Computed properties of Hf2IrPd (C2/m)

The starting structure is a guess, made by putting other elements into another crystal's structure, and relaxing or resizing it with learned potentials.

The geometry is from r2SCAN (our DFT code, 500 eV cutoff) under symmetry constraints. Single-point runs followed with the hybrid HSE06 (our DFT code). Values from the machine-learned potential SevenNet-0 follow a separate relaxation.

Computing times, on virtual CPUs of a shared AMD EPYC server
Method | k-points | One run
r2SCAN (our DFT code) | 12×12×12 | 3.4 min on 8 CPUs
r2SCAN (VASP) | 12×12×12 | not given
HSE06 (our DFT code) | 11×11×11 | 3.2 min on 16 CPUs
SevenNet-0 | n/a | under 1 s on 1 CPU
One run is the wall time to compute the 8-atom cell from scratch, at fixed geometry with those k-points, plus any analysis of its bands, orbitals and charges, which differs between methods.

HSE06 tends to make a metal's bands too wide and its moments too large, so a GGA is often nearer to measurement. The density of states is a broadened average over interpolated bands, and can be 20% or more from the value at the Fermi level itself.

The crystal is monoclinic (C2/m). Its primitive cell in POSCAR format:
Hf2IrPd
1.0
0 -3.2443 0
-6.7368 1.6222 -0.017
-0.975 1.6222 -6.6814
Pd Hf Ir
2 4 2
Direct
0.5912 0.7151 0.4673
0.4088 0.2849 0.5327
0.8621 0.9795 0.7447
0.1379 0.0205 0.2553
0.8536 0.4856 0.2217
0.1464 0.5144 0.7783
0.5911 0.2178 0.9644
0.4089 0.7822 0.0356

Property | Method and value
Formation energy (eV/atom) | r2SCAN gives −0.888, SevenNet-0 gives −0.859
Volume per atom (Å³) | r2SCAN gives 18.25, SevenNet-0 gives 18.60
Bulk modulus (GPa) | SevenNet-0 gives 139
Density of states at E_F (states/eV per atom) | r2SCAN gives 0.64, HSE06 gives 0.52

It has no band gap in r2SCAN. It has none in HSE06 either.

At 0 K, SevenNet-0 finds it unstable, with imaginary vibration in a supercell of 64 atoms (down to 30i cm⁻¹).